Relaxed point defects in HfCl2I2 (P2/c)

Each is one defect in a periodic cell, named by the atoms that it adds and removes. Nearby atoms may have rearranged, and its site needn't be the most stable one. Unless it was free, the lattice is the bulk crystal's, which may come from another functional.

S in place of one Cl atom (Cl19Hf10I20S, charge -1), relaxed in r2SCAN+rVV10:
50
Lattice="-6.3772 -8.8094 -0.5146 -4.9714 8.8094 -6.5279 9.1888 0 -11.5119" pbc="T T T"
Cl -1.421 -0.782 -15.755
I -1.075 2.991 -15.651
I 5.294 2.993 -15.095
Cl 2.096 0.769 -14.895
I 1.755 5.907 -14.893
Hf -3.118 -1.077 -13.926
Hf 3.178 -1.2 -13.519
S -2.064 0.772 -12.72
I -1.772 -3.024 -12.619
I -1.828 5.81 -12.617
Cl -5.028 -0.763 -12.379
I 4.572 -2.985 -12.08
Cl 4.268 0.766 -12.146
I 1.114 -5.824 -11.999
I 1.065 3.012 -11.969
Cl 1.378 -0.743 -11.901
Cl 7.749 -0.771 -11.424
Hf -3.788 1.18 -11.161
Hf 2.481 -7.62 -10.521
Hf 2.454 1.237 -10.527
Cl -2.816 8.046 -9.684
I -2.508 -5.807 -9.595
Cl -2.797 -0.78 -9.646
I -2.514 2.998 -9.577
Cl -5.67 0.742 -9.393
Cl 3.549 -0.743 -9.153
Cl 0.663 -8.026 -8.954
I 0.362 -2.988 -8.975
Cl 0.666 0.772 -8.894
I 0.353 5.806 -8.936
Hf -4.632 -1.169 -8.074
Hf -4.612 7.58 -8.045
Hf 1.758 -1.215 -7.53
Cl -9.887 0.729 -7.201
I -3.23 -2.96 -6.595
Cl -3.507 0.771 -6.64
I -3.217 5.799 -6.61
Cl -6.406 -0.73 -6.384
I -6.704 3.017 -6.445
Cl 2.853 0.764 -6.149
I -0.37 -5.814 -5.953
Cl -0.041 -0.744 -5.901
I -0.339 2.998 -5.937
Hf -5.302 1.225 -5.029
Hf 1.067 1.212 -4.517
I -3.924 -5.819 -3.581
Cl -4.212 -0.746 -3.635
I -7.409 -2.973 -3.455
I -1.021 -3.013 -2.971
Cl -0.737 0.738 -2.902

S in place of one Cl atom (Cl19Hf10I20S, charge +1), loosely relaxed in r2SCAN+rVV10:
50
Lattice="-6.3772 -8.8094 -0.5146 -4.9714 8.8094 -6.5279 9.1888 0 -11.5119" pbc="T T T"
Hf -2.642 0.832 -17.033
Cl -1.535 -1.027 -15.756
I 5.288 3.031 -15.114
I 1.711 5.524 -14.953
I 1.758 -2.972 -14.949
Cl 2.087 0.793 -14.943
I -1.801 2.404 -14.639
Hf -3.359 -1.421 -14.05
Hf 3.191 -1.165 -13.573
S -2.03 0.652 -12.946
I -1.802 5.918 -12.601
I -1.813 -2.978 -12.514
Cl -5.044 -0.807 -12.406
Cl 4.306 0.788 -12.189
I 4.65 -2.918 -12.145
Cl 1.419 -0.723 -11.909
I 1.109 3.038 -11.934
I 1.585 -5.604 -11.46
Cl 7.65 -0.753 -11.544
Hf -3.887 1.259 -11.142
Hf 2.523 1.236 -10.535
Cl -2.757 -0.641 -9.758
I -2.458 3.071 -9.792
Cl -2.74 8.138 -9.664
I -2.407 -5.803 -9.648
I -5.954 -2.935 -9.486
Cl -5.656 0.841 -9.479
Cl 3.555 -0.754 -9.168
Cl 0.413 -8.439 -9.046
I 0.3 -2.863 -8.889
Cl 0.719 0.856 -8.89
Hf -4.556 -1.12 -8.09
Hf -4.553 7.612 -8.143
Hf 1.766 -1.101 -7.498
Cl -9.899 0.674 -7.001
I -3.117 -2.878 -6.66
Cl -3.501 0.877 -6.722
I -3.244 5.791 -6.687
Cl -6.359 -0.707 -6.454
I -6.746 3.017 -6.505
I -0.365 -5.852 -6.092
Cl 2.903 0.844 -6.147
Cl -0.012 -0.617 -5.86
I -0.278 3.105 -5.941
Hf -5.294 1.266 -5.072
Hf 1.117 1.335 -4.516
Cl -4.212 -0.706 -3.705
I -3.83 -5.746 -3.582
I -0.992 -2.931 -3.061
Cl -0.638 0.879 -2.818

S in place of one Cl atom (Cl19Hf10I20S, atomic moments summing to 0.7 μB), relaxed in r2SCAN+rVV10:
50
Lattice="-6.3772 -8.8094 -0.5146 -4.9714 8.8094 -6.5279 9.1888 0 -11.5119" pbc="T T T"
Cl -1.418 -0.69 -15.726
I -1.16 3.02 -15.623
Cl 2.093 0.761 -14.894
I 2.101 5.665 -14.729
Hf -3.13 -0.79 -13.914
Hf 3.175 -1.218 -13.534
I -2.082 -3.108 -12.768
S -1.986 0.768 -12.588
I -1.79 5.8 -12.627
Cl -5.061 -0.667 -12.431
Cl 4.258 0.758 -12.161
I 4.586 -2.996 -12.085
I 1.034 -5.802 -11.989
Cl 1.379 -0.774 -11.902
I 1.015 2.963 -11.917
Cl 7.755 -0.758 -11.411
Hf -3.819 1.249 -11.058
Hf 2.48 -7.578 -10.58
Hf 2.465 1.199 -10.519
Cl -2.815 -0.775 -9.651
Cl -2.806 8.043 -9.681
I -2.515 -5.813 -9.603
I -2.513 3.036 -9.529
Cl -5.674 0.763 -9.403
Cl 3.57 -0.771 -9.16
Cl 0.599 -8.084 -8.987
I 0.354 -2.995 -8.996
I 0.348 5.826 -8.978
Cl 0.674 0.732 -8.89
Hf -4.633 -1.196 -8.058
Hf -4.612 7.59 -8.065
Hf 1.764 -1.234 -7.529
Cl -9.901 0.794 -7.215
Cl -3.516 0.756 -6.655
I -3.234 -2.983 -6.603
I -3.21 5.852 -6.59
Cl -6.423 -0.734 -6.401
I -6.715 3.012 -6.443
Cl 2.869 0.737 -6.164
I -0.278 -5.762 -5.959
I -0.315 2.979 -5.964
Cl -0.019 -0.774 -5.894
Hf -5.307 1.205 -5.038
Hf 1.083 1.207 -4.531
Cl -4.222 -0.766 -3.653
I -3.894 -5.826 -3.617
I -3.842 2.951 -3.613
I -7.423 -2.995 -3.457
I -1.027 -3.011 -2.957
Cl -0.722 0.753 -2.905
